Relaxed structures from a DFT study of Ni on Se's site in free-standing monolayer 2H-WSe2

They can include metastable forms and reference structures, such as a clean host or a free molecule. Learned potentials proposed many of the starting structures, and made any amorphous part.

A slab (NiSe71W36, net moment 2 μB), relaxed in HSE06:
108
Lattice="19.7233 0 0 -9.8616 17.0809 0 0 0 19" pbc="T T F"
Se 0 1.913 7.747
Se 3.322 1.897 7.789
Se 16.402 1.897 7.789
Se -1.653 4.753 7.812
Se 1.654 4.754 7.811
Se -8.236 16.139 7.831
Se 8.236 16.139 7.831
Se 6.585 1.902 7.863
Se 9.862 1.901 7.876
Se 13.139 1.902 7.864
Se 4.939 4.751 7.863
Se 8.222 4.751 7.879
Se 11.502 4.751 7.879
Se 14.785 4.751 7.863
Se -3.293 7.592 7.869
Se 0 7.592 7.862
Se 3.294 7.593 7.869
Se 6.579 7.598 7.884
Se 9.862 7.599 7.89
Se 13.145 7.598 7.884
Se -4.936 10.441 7.886
Se -1.646 10.437 7.876
Se 1.646 10.438 7.875
Se 4.937 10.441 7.885
Se 8.221 10.445 7.89
Se 11.503 10.445 7.89
Se -6.584 13.291 7.877
Se -3.288 13.282 7.874
Se 0 13.282 7.876
Se 3.288 13.282 7.874
Se 6.584 13.291 7.877
Se 9.862 13.293 7.88
Se -4.923 16.127 7.855
Se -1.64 16.13 7.869
Se 1.64 16.13 7.869
Se 4.923 16.127 7.855
W 1.66 2.801 9.411
W 18.065 2.799 9.413
W 3.275 0.022 9.486
W 6.574 0.004 9.522
W 9.862 0 9.533
W 13.149 0.004 9.522
W 16.448 0.022 9.486
W -0.001 0.089 9.458
W 4.92 2.84 9.51
W 8.216 2.849 9.536
W 11.507 2.849 9.536
W 14.804 2.84 9.51
W -3.279 5.679 9.512
W 0 5.661 9.488
W 3.28 5.68 9.512
W 6.575 5.694 9.537
W 9.862 5.696 9.546
W 13.149 5.694 9.538
W -4.928 8.538 9.543
W -1.644 8.532 9.529
W 1.645 8.532 9.529
W 4.929 8.538 9.542
W -6.578 11.399 9.547
W -3.287 11.387 9.54
W 0 11.382 9.537
W 3.287 11.387 9.54
W 6.578 11.399 9.547
W 9.862 11.4 9.55
W -4.935 14.239 9.53
W -1.645 14.235 9.534
W 1.645 14.235 9.534
W 4.935 14.239 9.529
W -8.226 14.263 9.53
W 8.226 14.263 9.53
W 8.218 8.547 9.551
W 11.506 8.547 9.551
Se -1.613 4.662 11.136
Se 1.614 4.662 11.136
Se 3.235 1.89 11.157
Se 6.557 1.899 11.185
Se 9.862 1.897 11.196
Se 13.167 1.899 11.185
Se 16.488 1.89 11.157
Se 4.917 4.733 11.18
Se 8.214 4.743 11.202
Se 11.51 4.743 11.203
Se 14.806 4.733 11.18
Se -3.276 7.567 11.19
Se 0 7.552 11.17
Se 3.276 7.567 11.19
Se 6.57 7.589 11.205
Se 9.862 7.594 11.21
Se 13.154 7.589 11.205
Se -4.93 10.44 11.203
Se -1.642 10.427 11.197
Se 1.642 10.427 11.197
Se 4.93 10.44 11.203
Se 8.218 10.45 11.211
Se 11.506 10.45 11.211
Se -6.583 13.313 11.197
Se -3.292 13.291 11.196
Se 0 13.285 11.195
Se 3.292 13.291 11.196
Se 6.584 13.312 11.196
Se 9.862 13.315 11.199
Se -1.65 16.136 11.192
Se 1.65 16.136 11.191
Se -8.245 16.218 11.154
Se -4.952 16.151 11.169
Se 4.952 16.15 11.169
Se 8.244 16.218 11.154
Ni 0.002 1.959 11.253

A slab (NiSe71W36, charge +2), relaxed in HSE06:
108
Lattice="19.7233 0 0 -9.8616 17.0809 0 0 0 19" pbc="T T F"
Se 0.003 1.894 7.766
Se 3.288 1.906 7.827
Se 16.436 1.912 7.833
Se -1.656 4.742 7.832
Se 1.653 4.753 7.825
Se -8.218 16.126 7.823
Se 8.212 16.121 7.822
Se 6.575 1.908 7.889
Se 9.865 1.898 7.901
Se 13.146 1.904 7.889
Se 4.936 4.742 7.885
Se 8.216 4.745 7.903
Se 11.507 4.75 7.904
Se 14.794 4.742 7.888
Se -3.29 7.592 7.889
Se 0.002 7.592 7.875
Se 3.287 7.589 7.888
Se 6.578 7.595 7.901
Se 9.865 7.587 7.906
Se 13.144 7.59 7.903
Se -4.93 10.432 7.899
Se -1.65 10.439 7.892
Se 1.647 10.444 7.891
Se 4.936 10.433 7.898
Se 8.214 10.435 7.901
Se 11.507 10.44 7.902
Se -6.583 13.282 7.888
Se -3.286 13.287 7.892
Se 0.003 13.282 7.894
Se 3.283 13.283 7.891
Se 6.58 13.286 7.888
Se 9.865 13.279 7.884
Se -4.925 16.127 7.877
Se -1.646 16.134 7.893
Se 1.644 16.138 7.893
Se 4.93 16.127 7.876
W -0.006 0.031 9.445
W 3.266 0.015 9.508
W 6.565 0.011 9.549
W 13.162 0.004 9.549
W 16.459 0.021 9.508
W -1.595 2.822 9.462
W 1.605 2.835 9.452
W 4.903 2.838 9.538
W 14.812 2.837 9.54
W -3.274 5.682 9.54
W -0.004 5.661 9.508
W 3.279 5.675 9.537
W -1.638 8.532 9.548
W 1.641 8.54 9.547
W -4.942 14.233 9.548
W 4.933 14.233 9.547
W -8.229 14.262 9.536
W 8.233 14.254 9.536
W 8.219 2.844 9.563
W 11.51 2.851 9.564
W 6.567 5.697 9.561
W 9.858 5.689 9.57
W 13.16 5.69 9.564
W 4.924 8.532 9.561
W 8.224 8.539 9.568
W 11.504 8.545 9.569
W 14.792 8.531 9.563
W -6.569 11.391 9.562
W -3.291 11.393 9.559
W -0.004 11.38 9.556
W 3.295 11.385 9.558
W 6.574 11.397 9.561
W 9.858 11.388 9.56
W -1.64 14.235 9.556
W 1.643 14.241 9.556
W -0.004 17.077 9.56
Ni 0.028 1.862 11.138
Se 3.195 1.896 11.172
Se 6.549 1.903 11.214
Se 9.865 1.893 11.226
Se 13.171 1.897 11.215
Se 16.523 1.898 11.174
Se -1.603 4.676 11.173
Se 1.603 4.682 11.17
Se 4.914 4.73 11.21
Se 8.207 4.741 11.229
Se 11.513 4.745 11.23
Se 14.816 4.73 11.211
Se -3.272 7.573 11.214
Se 0.003 7.555 11.193
Se 3.27 7.569 11.212
Se 6.57 7.592 11.228
Se 9.864 7.588 11.234
Se 13.151 7.587 11.23
Se -4.927 10.435 11.225
Se -1.647 10.429 11.218
Se 1.644 10.434 11.217
Se 4.933 10.435 11.224
Se 8.214 10.445 11.227
Se 11.507 10.45 11.228
Se -6.593 13.307 11.212
Se -3.293 13.295 11.218
Se 0.003 13.282 11.219
Se 3.29 13.29 11.218
Se 6.59 13.311 11.211
Se 9.864 13.304 11.209
Se -4.958 16.146 11.194
Se -1.657 16.135 11.219
Se 1.654 16.14 11.218
Se 4.963 16.145 11.194
Se -8.258 16.211 11.17
Se 8.252 16.202 11.168

A slab (NiSe71W36, charge -1, net moment 1 μB), relaxed in r2SCAN+rVV10:
108
Lattice="19.7951 0 0 -9.8975 17.143 0 0 0 19" pbc="T T F"
Se -0.019 1.893 7.77
Se 3.292 1.907 7.836
Se 16.484 1.911 7.821
Se -1.665 4.81 7.791
Se 1.649 4.753 7.836
Se -8.213 16.151 7.791
Se 8.248 16.175 7.82
Se 6.593 1.907 7.888
Se 9.895 1.907 7.901
Se 13.195 1.909 7.883
Se 4.94 4.756 7.893
Se 8.24 4.759 7.904
Se 11.54 4.761 7.898
Se 14.838 4.767 7.874
Se -3.305 7.636 7.871
Se 0.004 7.636 7.865
Se 3.299 7.612 7.888
Se 6.593 7.612 7.904
Se 9.891 7.614 7.904
Se 13.192 7.621 7.891
Se -4.946 10.477 7.887
Se -1.644 10.486 7.881
Se 1.657 10.482 7.888
Se 4.951 10.471 7.901
Se 8.245 10.469 7.898
Se 11.547 10.47 7.891
Se -6.586 13.318 7.871
Se -3.287 13.332 7.881
Se 0.009 13.337 7.89
Se 3.305 13.334 7.891
Se 6.602 13.328 7.882
Se 9.899 13.322 7.873
Se -4.932 16.184 7.865
Se -1.64 16.193 7.888
Se 1.654 16.194 7.891
Se 4.953 16.192 7.875
W -1.631 2.916 9.43
W -9.837 17.128 9.43
W 13.207 0.005 9.546
W 16.525 0.015 9.505
W 1.581 2.817 9.476
W 4.922 2.842 9.541
W 14.865 2.857 9.525
W -3.285 5.721 9.518
W -0.018 5.705 9.5
W 3.274 5.697 9.541
W -1.65 8.576 9.536
W 1.649 8.571 9.545
W -6.595 11.429 9.55
W -3.293 11.431 9.549
W -8.234 14.293 9.517
W -4.944 14.282 9.536
W 4.959 14.291 9.546
W 8.257 14.3 9.525
W -6.614 17.131 9.499
W -3.299 17.141 9.545
W 9.902 -0.001 9.558
W 8.238 2.852 9.564
W 11.553 2.856 9.56
W 6.586 5.706 9.565
W 9.893 5.71 9.568
W 13.198 5.716 9.552
W -4.946 8.573 9.55
W 4.94 8.563 9.564
W 8.243 8.568 9.568
W 11.547 8.57 9.561
W 0.004 11.43 9.551
W 3.301 11.431 9.558
W 6.601 11.433 9.56
W 9.901 11.427 9.551
W -1.645 14.287 9.551
W 1.658 14.29 9.556
Ni -0.063 1.867 11.01
Se 3.206 1.882 11.171
Se 6.569 1.897 11.215
Se 9.899 1.903 11.223
Se 13.229 1.909 11.21
Se 16.592 1.926 11.154
Se -1.621 4.729 11.173
Se 1.584 4.692 11.171
Se 4.916 4.742 11.212
Se 8.237 4.755 11.23
Se 11.555 4.76 11.224
Se 14.87 4.758 11.192
Se -3.288 7.608 11.201
Se -0.004 7.597 11.187
Se 3.279 7.596 11.215
Se 6.588 7.612 11.23
Se 9.897 7.618 11.229
Se 13.204 7.617 11.219
Se -4.944 10.478 11.214
Se -1.646 10.472 11.211
Se 1.65 10.472 11.217
Se 4.949 10.477 11.223
Se 8.251 10.483 11.224
Se 11.55 10.482 11.219
Se -6.601 13.347 11.201
Se -3.3 13.337 11.211
Se 0.005 13.335 11.216
Se 3.312 13.342 11.218
Se 6.619 13.358 11.21
Se 9.907 13.354 11.192
Se -8.262 16.231 11.173
Se -4.969 16.196 11.187
Se -1.653 16.191 11.217
Se 1.665 16.196 11.218
Se 4.988 16.212 11.191
Se 8.316 16.261 11.155

A slab (NiSe71W36, charge -1, net moment 3 μB), relaxed in r2SCAN+rVV10:
108
Lattice="19.7951 0 0 -9.8975 17.143 0 0 0 19" pbc="T T F"
Se 0.002 1.905 7.794
Se 3.324 1.894 7.811
Se 16.475 1.894 7.815
Se -1.657 4.8 7.791
Se 1.653 4.788 7.811
Se -8.218 16.164 7.791
Se 8.228 16.177 7.815
Se 6.605 1.905 7.867
Se 9.898 1.905 7.881
Se 13.192 1.905 7.869
Se 4.948 4.76 7.869
Se 8.246 4.76 7.882
Se 11.543 4.76 7.879
Se 14.841 4.763 7.861
Se -3.304 7.628 7.86
Se 0.002 7.636 7.853
Se 3.303 7.624 7.867
Se 6.597 7.617 7.882
Se 9.895 7.617 7.884
Se 13.194 7.62 7.875
Se -4.947 10.476 7.873
Se -1.647 10.484 7.867
Se 1.654 10.483 7.872
Se 4.95 10.476 7.881
Se 8.245 10.473 7.879
Se 11.547 10.472 7.875
Se -6.592 13.324 7.86
Se -3.29 13.331 7.867
Se 0.005 13.336 7.875
Se 3.3 13.333 7.876
Se 6.597 13.328 7.869
Se 9.897 13.327 7.861
Se -4.932 16.182 7.853
Se -1.641 16.19 7.872
Se 1.65 16.191 7.876
Se 4.941 16.185 7.865
W -1.663 2.896 9.437
W 1.659 2.861 9.44
W -9.87 17.11 9.436
W 13.2 0.001 9.536
W 16.504 0.004 9.503
W 4.937 2.842 9.517
W 8.245 2.854 9.543
W 11.551 2.855 9.543
W 14.857 2.852 9.517
W -3.287 5.714 9.51
W -0.01 5.71 9.49
W 3.281 5.71 9.517
W 6.592 5.71 9.541
W 9.896 5.711 9.547
W 13.198 5.713 9.535
W -4.947 8.571 9.535
W -1.65 8.577 9.524
W 1.65 8.575 9.528
W 4.945 8.569 9.543
W 8.245 8.57 9.547
W 11.548 8.571 9.543
W -6.597 11.429 9.535
W -3.295 11.43 9.535
W 0.002 11.43 9.537
W 3.299 11.431 9.542
W 6.599 11.432 9.543
W 9.898 11.429 9.535
W -8.242 14.295 9.51
W -4.944 14.282 9.524
W -1.647 14.286 9.537
W 1.653 14.287 9.542
W 4.952 14.286 9.535
W 8.249 14.297 9.517
W -6.606 17.136 9.49
W -3.295 17.141 9.529
W 0.003 17.141 9.543
Ni -0.032 1.884 10.995
Se 3.234 1.89 11.158
Se 6.578 1.9 11.196
Se 9.898 1.903 11.207
Se 13.219 1.907 11.198
Se 16.562 1.912 11.162
Se -1.623 4.728 11.165
Se 1.606 4.711 11.157
Se 4.923 4.747 11.185
Se 8.24 4.758 11.208
Se 11.554 4.76 11.206
Se 14.865 4.757 11.181
Se -3.289 7.607 11.188
Se -0.003 7.602 11.174
Se 3.285 7.603 11.196
Se 6.591 7.613 11.208
Se 9.898 7.618 11.209
Se 13.203 7.616 11.202
Se -4.946 10.477 11.199
Se -1.648 10.472 11.198
Se 1.648 10.472 11.202
Se 4.948 10.476 11.207
Se 8.25 10.482 11.206
Se 11.548 10.482 11.202
Se -6.603 13.347 11.188
Se -3.301 13.336 11.198
Se 0.001 13.333 11.203
Se 3.306 13.337 11.205
Se 6.612 13.35 11.198
Se 9.903 13.351 11.181
Se -8.264 16.23 11.164
Se -4.965 16.196 11.174
Se -1.653 16.191 11.202
Se 1.657 16.193 11.206
Se 4.97 16.202 11.186
Se 8.288 16.242 11.162

A slab (NiSe71W36, charge -1, net moment 3 μB), relaxed in HSE06:
108
Lattice="19.7233 0 0 -9.8616 17.0809 0 0 0 19" pbc="T T F"
Se -0.002 1.896 7.791
Se 3.311 1.89 7.812
Se 16.413 1.892 7.813
Se -1.652 4.771 7.808
Se 1.649 4.769 7.812
Se -8.199 16.111 7.808
Se 8.202 16.115 7.813
Se 6.58 1.898 7.872
Se 9.862 1.898 7.886
Se 13.143 1.898 7.872
Se 4.932 4.745 7.872
Se 8.218 4.744 7.886
Se 11.503 4.744 7.885
Se 14.788 4.746 7.87
Se -3.292 7.597 7.87
Se 0 7.603 7.862
Se 3.29 7.596 7.872
Se 6.574 7.591 7.886
Se 9.86 7.591 7.891
Se 13.147 7.592 7.884
Se -4.931 10.438 7.883
Se -1.644 10.443 7.876
Se 1.645 10.443 7.877
Se 4.931 10.438 7.886
Se 8.217 10.436 7.885
Se 11.505 10.436 7.884
Se -6.572 13.278 7.87
Se -3.283 13.282 7.876
Se 0.001 13.286 7.881
Se 3.285 13.283 7.878
Se 6.572 13.28 7.872
Se 9.861 13.28 7.87
Se -4.921 16.125 7.862
Se -1.639 16.13 7.877
Se 1.641 16.131 7.878
Se 4.925 16.128 7.867
W 1.645 2.848 9.432
W -1.65 2.858 9.433
W -9.855 17.069 9.433
W 3.275 0.003 9.493
W 6.575 0 9.53
W 13.149 0.001 9.533
W 16.453 0.009 9.497
W 4.918 2.836 9.517
W 8.214 2.844 9.544
W 11.509 2.845 9.544
W 14.804 2.839 9.517
W -3.274 5.689 9.516
W -0.004 5.681 9.493
W 3.272 5.688 9.517
W 6.571 5.691 9.542
W 9.861 5.691 9.549
W 13.15 5.692 9.54
W -4.928 8.538 9.542
W -1.645 8.542 9.529
W 1.644 8.541 9.53
W 4.927 8.537 9.544
W 8.215 8.54 9.549
W 11.506 8.541 9.548
W -6.575 11.39 9.542
W -3.285 11.388 9.541
W 0 11.386 9.54
W 3.286 11.389 9.543
W 6.575 11.391 9.544
W 9.862 11.389 9.54
W -8.215 14.247 9.516
W -4.93 14.232 9.529
W -1.644 14.234 9.54
W 1.645 14.235 9.541
W 4.932 14.233 9.533
W 8.217 14.247 9.517
W 0.001 17.078 9.543
Ni 0.013 1.905 11.178
Se 3.221 1.891 11.155
Se 6.553 1.895 11.193
Se 9.861 1.896 11.203
Se 13.17 1.897 11.194
Se 16.5 1.901 11.157
Se -1.612 4.694 11.158
Se 1.605 4.69 11.155
Se 4.909 4.732 11.182
Se 8.211 4.741 11.206
Se 11.511 4.742 11.206
Se 14.811 4.735 11.181
Se -3.276 7.575 11.191
Se -0.001 7.568 11.173
Se 3.274 7.573 11.193
Se 6.568 7.587 11.206
Se 9.861 7.591 11.209
Se 13.155 7.588 11.205
Se -4.929 10.439 11.201
Se -1.642 10.432 11.199
Se 1.642 10.432 11.2
Se 4.929 10.439 11.203
Se 8.219 10.445 11.206
Se 11.505 10.445 11.205
Se -6.583 13.302 11.191
Se -3.292 13.289 11.199
Se 0 13.285 11.2
Se 3.293 13.29 11.201
Se 6.585 13.303 11.194
Se 9.863 13.306 11.181
Se -4.952 16.142 11.173
Se -1.65 16.133 11.199
Se 1.65 16.134 11.201
Se 4.955 16.145 11.175
Se -8.246 16.184 11.158
Se 8.253 16.186 11.157

A slab (NiSe71W36, charge -1, net moment 1 μB), relaxed in HSE06:
108
Lattice="19.7233 0 0 -9.8616 17.0809 0 0 0 19" pbc="T T F"
Se -0.02 1.892 7.78
Se 3.285 1.896 7.831
Se 16.413 1.901 7.814
Se 1.639 4.728 7.842
Se -1.662 4.798 7.79
Se -8.183 16.095 7.794
Se 8.225 16.127 7.829
Se 6.57 1.9 7.884
Se 9.858 1.9 7.894
Se 13.142 1.902 7.876
Se 4.92 4.739 7.89
Se 8.208 4.743 7.899
Se 11.495 4.746 7.891
Se 14.78 4.753 7.867
Se -3.295 7.609 7.867
Se 0.004 7.606 7.863
Se 3.286 7.581 7.887
Se 6.568 7.586 7.901
Se 9.853 7.59 7.9
Se 13.141 7.596 7.886
Se -4.93 10.44 7.883
Se -1.638 10.446 7.877
Se 1.651 10.442 7.886
Se 4.933 10.434 7.899
Se 8.214 10.434 7.896
Se 11.503 10.435 7.888
Se -6.565 13.272 7.87
Se -3.275 13.282 7.876
Se 0.01 13.287 7.886
Se 3.294 13.286 7.889
Se 6.58 13.284 7.882
Se 9.862 13.279 7.874
Se -4.91 16.122 7.859
Se -1.633 16.133 7.882
Se 1.648 16.134 7.886
Se 4.937 16.134 7.873
W 0.079 -0.001 9.433
W -1.645 2.907 9.417
W 9.866 -0.001 9.549
W 13.158 0.006 9.538
W 16.462 0.024 9.499
W 1.591 2.786 9.472
W 4.905 2.831 9.535
W 11.508 2.847 9.55
W 14.803 2.849 9.515
W -3.28 5.701 9.51
W -0.024 5.684 9.494
W 3.262 5.673 9.537
W 13.146 5.697 9.542
W -4.931 8.543 9.542
W -1.645 8.544 9.529
W 1.642 8.538 9.54
W -6.572 11.388 9.543
W -3.282 11.389 9.541
W 0.004 11.388 9.544
W 9.864 11.389 9.547
W -8.206 14.243 9.516
W -4.924 14.229 9.529
W -1.638 14.234 9.543
W 1.652 14.238 9.548
W 4.942 14.241 9.542
W 8.229 14.251 9.523
W -6.582 17.066 9.492
W -3.285 17.078 9.536
W 8.208 2.843 9.555
W 6.561 5.685 9.558
W 9.855 5.691 9.558
W 4.922 8.532 9.558
W 8.212 8.539 9.561
W 11.503 8.542 9.553
W 3.289 11.39 9.553
W 6.577 11.394 9.555
Ni -0.053 1.878 11.097
Se 16.52 1.926 11.145
Se 8.289 16.21 11.143
Se 3.207 1.865 11.166
Se 6.549 1.89 11.203
Se 9.862 1.896 11.211
Se 13.177 1.904 11.197
Se -1.624 4.71 11.162
Se 1.576 4.667 11.157
Se 4.899 4.724 11.203
Se 8.207 4.738 11.218
Se 11.51 4.744 11.211
Se 14.81 4.743 11.18
Se -3.279 7.581 11.19
Se -0.007 7.568 11.178
Se 3.266 7.567 11.206
Se 6.564 7.584 11.22
Se 9.86 7.591 11.217
Se 13.154 7.591 11.207
Se -4.927 10.44 11.203
Se -1.641 10.433 11.2
Se 1.643 10.433 11.207
Se 4.931 10.439 11.214
Se 8.221 10.446 11.215
Se 11.508 10.445 11.21
Se -6.576 13.298 11.191
Se -3.287 13.288 11.199
Se 0.005 13.286 11.205
Se 3.3 13.294 11.209
Se 6.595 13.312 11.202
Se 9.871 13.307 11.187
Se -4.945 16.135 11.177
Se -1.645 16.132 11.204
Se 1.658 16.138 11.206
Se -8.22 16.173 11.17
Se 4.969 16.156 11.181

A slab (NiSe71W36, charge -2, net moment 2 μB), relaxed in r2SCAN+rVV10:
108
Lattice="19.7951 0 0 -9.8975 17.143 0 0 0 19" pbc="T T F"
Se 0.002 1.905 7.785
Se 3.332 1.898 7.796
Se 16.469 1.898 7.801
Se -1.658 4.792 7.8
Se 1.656 4.793 7.798
Se -8.227 16.171 7.799
Se 8.223 16.167 7.795
Se 6.609 1.904 7.866
Se 9.898 1.905 7.883
Se 13.188 1.904 7.867
Se 4.952 4.765 7.866
Se 8.25 4.762 7.884
Se 11.546 4.762 7.885
Se 14.843 4.764 7.867
Se -3.303 7.628 7.866
Se 0 7.634 7.854
Se 3.303 7.629 7.865
Se 6.6 7.621 7.884
Se 9.898 7.619 7.891
Se 13.196 7.621 7.885
Se -4.949 10.477 7.883
Se -1.65 10.483 7.873
Se 1.65 10.483 7.873
Se 4.949 10.477 7.882
Se 8.247 10.475 7.884
Se 11.548 10.475 7.884
Se -6.592 13.327 7.865
Se -3.293 13.33 7.873
Se 0 13.334 7.878
Se 3.293 13.33 7.873
Se 6.591 13.325 7.865
Se 9.898 13.33 7.865
Se -4.935 16.184 7.854
Se -1.643 16.188 7.873
Se 1.643 16.188 7.873
Se 4.935 16.184 7.855
W 1.674 2.868 9.431
W 18.13 2.87 9.435
W 9.892 17.119 9.431
W 3.294 0.008 9.487
W 16.504 0.002 9.488
W 4.94 2.843 9.51
W 14.857 2.843 9.512
W 8.246 2.855 9.544
W 11.551 2.855 9.545
W -3.282 5.714 9.512
W -0.002 5.707 9.489
W 3.28 5.714 9.51
W 6.595 5.713 9.541
W 13.201 5.713 9.542
W -4.945 8.571 9.544
W -1.649 8.576 9.528
W 1.649 8.576 9.528
W 4.945 8.571 9.544
W -6.598 11.433 9.544
W -3.296 11.431 9.542
W 0 11.428 9.54
W 3.296 11.431 9.542
W 6.597 11.432 9.543
W 9.897 11.433 9.54
W -8.239 14.303 9.51
W -4.945 14.285 9.528
W -1.65 14.286 9.54
W 1.65 14.286 9.54
W 4.944 14.285 9.528
W 8.239 14.301 9.509
W -3.296 17.14 9.528
W 0 17.139 9.543
W 3.295 17.14 9.529
W 9.897 5.712 9.553
W 8.246 8.573 9.552
W 11.549 8.573 9.552
Ni 0.007 1.902 10.931
Se 3.233 1.903 11.155
Se 6.576 1.901 11.193
Se 9.898 1.902 11.207
Se 13.219 1.901 11.194
Se 16.565 1.901 11.155
Se -1.613 4.707 11.156
Se 1.612 4.705 11.153
Se 4.923 4.748 11.177
Se 14.872 4.747 11.179
Se 8.239 4.758 11.21
Se 11.556 4.758 11.21
Se -3.285 7.603 11.194
Se 0 7.596 11.174
Se 3.285 7.602 11.193
Se 6.591 7.615 11.209
Se 9.897 7.619 11.215
Se 13.204 7.615 11.21
Se -4.947 10.479 11.206
Se -1.648 10.47 11.203
Se 1.648 10.471 11.202
Se 4.946 10.478 11.206
Se 8.248 10.486 11.209
Se 11.546 10.487 11.209
Se -3.303 13.338 11.203
Se 0 13.333 11.203
Se 3.303 13.338 11.202
Se -6.607 13.356 11.193
Se 6.606 13.355 11.193
Se 9.898 13.364 11.176
Se -4.969 16.203 11.173
Se -1.656 16.192 11.203
Se 1.655 16.192 11.203
Se 4.969 16.202 11.173
Se 8.278 16.248 11.155
Se -8.281 16.255 11.152

A slab (NiSe71W36, charge -2), relaxed in r2SCAN+rVV10:
108
Lattice="19.7951 0 0 -9.8975 17.143 0 0 0 19" pbc="T T F"
Se -0.039 1.88 7.8
Se 3.277 1.898 7.846
Se 16.493 1.913 7.841
Se 1.633 4.748 7.845
Se -1.674 4.851 7.767
Se -8.186 16.125 7.77
Se 8.251 16.174 7.836
Se 6.585 1.903 7.894
Se 9.893 1.908 7.906
Se 13.199 1.913 7.89
Se 4.925 4.748 7.903
Se 8.231 4.755 7.911
Se 11.536 4.76 7.902
Se 14.837 4.771 7.875
Se 0.004 7.649 7.86
Se 3.292 7.608 7.892
Se 6.585 7.605 7.91
Se 9.886 7.61 7.906
Se 13.19 7.622 7.888
Se -3.307 7.654 7.864
Se -4.942 10.48 7.88
Se -1.639 10.496 7.876
Se 1.66 10.487 7.887
Se 4.949 10.468 7.904
Se 8.242 10.463 7.9
Se 11.548 10.465 7.888
Se -6.573 13.308 7.863
Se -3.278 13.334 7.876
Se 0.016 13.344 7.89
Se 3.31 13.337 7.895
Se 6.605 13.326 7.887
Se 9.901 13.315 7.872
Se -4.924 16.18 7.862
Se -1.635 16.195 7.889
Se 1.659 16.198 7.896
Se 4.96 16.196 7.882
W -1.648 2.997 9.435
W -9.788 17.069 9.434
W 16.523 0.008 9.519
W 1.566 2.813 9.497
W 4.911 2.832 9.548
W 14.868 2.862 9.53
W -3.283 5.749 9.512
W -0.038 5.726 9.499
W 3.259 5.695 9.547
W 13.196 5.72 9.549
W -4.948 8.582 9.546
W -1.651 8.591 9.531
W 1.645 8.58 9.545
W -6.589 11.422 9.545
W -3.29 11.434 9.544
W 0.009 11.437 9.549
W 9.903 11.42 9.547
W -8.212 14.279 9.511
W -4.934 14.276 9.531
W 8.262 14.294 9.527
W -6.612 17.106 9.5
W -3.296 17.135 9.547
W 9.903 -0.001 9.562
W 13.212 0.004 9.553
W 8.233 2.849 9.569
W 11.552 2.857 9.564
W 6.574 5.699 9.571
W 9.886 5.706 9.571
W 4.935 8.561 9.567
W 8.237 8.562 9.569
W 11.545 8.568 9.558
W 3.302 11.433 9.56
W 6.6 11.428 9.562
W -1.639 14.29 9.55
W 1.662 14.293 9.558
W 4.96 14.294 9.551
Ni -0.152 1.818 10.894
Se 3.194 1.864 11.179
Se 6.563 1.89 11.219
Se 9.898 1.903 11.227
Se 13.232 1.913 11.213
Se 16.6 1.941 11.154
Se 1.561 4.695 11.179
Se 4.9 4.734 11.216
Se -1.633 4.773 11.19
Se 8.23 4.752 11.233
Se 11.555 4.763 11.224
Se 14.874 4.771 11.186
Se -3.291 7.628 11.199
Se -0.009 7.612 11.186
Se 3.269 7.597 11.217
Se 6.581 7.607 11.232
Se 9.895 7.616 11.228
Se 13.204 7.62 11.215
Se -4.94 10.481 11.21
Se -1.644 10.48 11.207
Se 1.65 10.477 11.218
Se 4.947 10.475 11.225
Se 8.252 10.479 11.222
Se 11.553 10.479 11.215
Se -6.588 13.335 11.198
Se -3.294 13.337 11.208
Se 0.009 13.339 11.216
Se 3.315 13.343 11.221
Se 9.919 13.347 11.184
Se 6.622 13.354 11.211
Se -8.236 16.198 11.188
Se -4.963 16.187 11.187
Se -1.649 16.19 11.219
Se 1.667 16.199 11.222
Se 4.988 16.211 11.201
Se 8.331 16.25 11.156
